Relaxed crystal structures

La2SnO4 (I4/mmm), relaxed in r2SCAN+rVV10:
{"group": "I4/mmm", "cell": {"a": 4.24, "c": 12.563}, "sites": [["La", "4e", 0, 0, 0.3424], ["Sn", "2a", 0, 0, 0], ["O", "4c", 0, 0.5, 0], ["O", "4d", 0, 0.5, 0.25]]}

La2SnO4 (P21/c), relaxed in r2SCAN+rVV10:
{"group": "P2_1/c", "cell": {"a": 9.786, "b": 7.53, "c": 6.994, "beta": 106.91}, "sites": [["La", "4e", 0.1361, 0.1495, 0.4334], ["La", "4e", 0.5241, 0.6223, 0.2471], ["Sn", "4e", 0.178, 0.6292, 0.4692], ["O", "4e", 0.2107, 0.4057, 0.6463], ["O", "4e", 0.0925, 0.458, 0.2323], ["O", "4e", 0.3932, 0.6378, 0.51], ["O", "4e", 0.3844, 0.3874, 0.0558]]}

La2SnO4 (P212121), relaxed in r2SCAN+rVV10:
{"group": "P2_12_12_1", "cell": {"a": 11.338, "b": 3.945, "c": 11.109}, "sites": [["La", "4a", 0.1001, 0.2278, 0.4534], ["La", "4a", 0.113, 0.2244, 0.8417], ["Sn", "4a", 0.1775, 0.4575, 0.1382], ["O", "4a", 0.5142, 0.2678, 0.3526], ["O", "4a", 0.249, 0.2275, 0.2896], ["O", "4a", 0.277, 0.2625, 0.9988], ["O", "4a", 0.0295, 0.2221, 0.0629]]}

La2SnO4 (P21), relaxed in r2SCAN+rVV10:
{"group": "P2_1", "cell": {"a": 5.812, "b": 5.681, "c": 7.954, "beta": 111.72}, "sites": [["La", "2a", 0.9086, 0, 0.3411], ["La", "2a", 0.4351, 0.4738, 0.3325], ["Sn", "2a", 0.2352, -0.0052, 0.0392], ["O", "2a", 0.1156, 0.3528, 0.9915], ["O", "2a", 0.2417, 0.9021, 0.8028], ["O", "2a", 0.2515, 0.2368, 0.4969], ["O", "2a", 0.7562, 0.2342, 0.5299]]}

La2SnO4 (P21/c), relaxed in r2SCAN+rVV10:
{"group": "P2_1/c", "cell": {"a": 7.684, "b": 11.552, "c": 12.034, "beta": 108.39}, "sites": [["La", "4e", 0.5239, 0.1232, 0.7797], ["La", "4e", 0.0167, 0.1174, 0.776], ["La", "4e", 0.3299, 0.1065, 0.4036], ["La", "4e", 0.8221, 0.1051, 0.4043], ["Sn", "4e", 0.2693, 0.1574, 0.1004], ["Sn", "4e", 0.6708, 0.1364, 0.0849], ["O", "4e", 0.7551, 0.2477, 0.7213], ["O", "4e", 0.2375, 0.2443, 0.7327], ["O", "4e", 0.21, 0.0149, 0.1853], ["O", "4e", 0.0859, 0.2344, 0.9591], ["O", "4e", 0.5869, 0.2749, 0.9265], ["O", "4e", 0.7211, 0.0021, 0.2165], ["O", "4e", 0.0813, 0.9805, 0.404], ["O", "4e", 0.5662, -0.0305, 0.4025]]}

La2SnO4 (P31), relaxed in r2SCAN+rVV10:
{"group": "P3_1", "cell": {"a": 7.038, "c": 9.433}, "sites": [["Sn", "3a", 0.1853, 0.879, 0.34], ["La", "3a", 0.3555, 0.4898, 0.3313], ["La", "3a", 0.742, 0.2212, 0.273], ["O", "3a", 0.4173, 0.5072, 0.5783], ["O", "3a", 0.9524, 0.2875, 0.4926], ["O", "3a", 0.3993, 0.5293, 0.0663], ["O", "3a", 0.7975, 0.3448, 0.0341]]}

La2SnO4 (C2/c), relaxed in r2SCAN+rVV10:
{"group": "C2/c", "cell": {"a": 19.213, "b": 7.679, "c": 7.022, "beta": 106.84}, "sites": [["La", "4e", 0, 0.3673, 0.25], ["La", "4e", 0, 0.8783, 0.25], ["La", "8f", 0.8192, 0.9043, 0.4336], ["Sn", "8f", 0.8351, 0.3679, 0.4796], ["O", "8f", 0.8566, 0.1473, 0.6483], ["O", "8f", 0.7979, 0.2101, 0.2318], ["O", "8f", 0.944, 0.3851, 0.5208], ["O", "8f", 0.9464, 0.129, 0.0496]]}

La2SnO4 (C2/c), relaxed in r2SCAN+rVV10:
{"group": "C2/c", "cell": {"a": 19.641, "b": 7.429, "c": 7.015, "beta": 89.16}, "sites": [["La", "8f", 0.079, 0.8883, 0.0993], ["La", "8f", 0.2626, 0.3691, 0.7397], ["Sn", "8f", 0.0904, 0.3757, 0.099], ["O", "8f", 0.1101, 0.1594, 0.2761], ["O", "8f", 0.0472, 0.1727, 0.9298], ["O", "8f", 0.195, 0.3831, 0.0483], ["O", "8f", 0.1969, 0.1363, 0.6064]]}
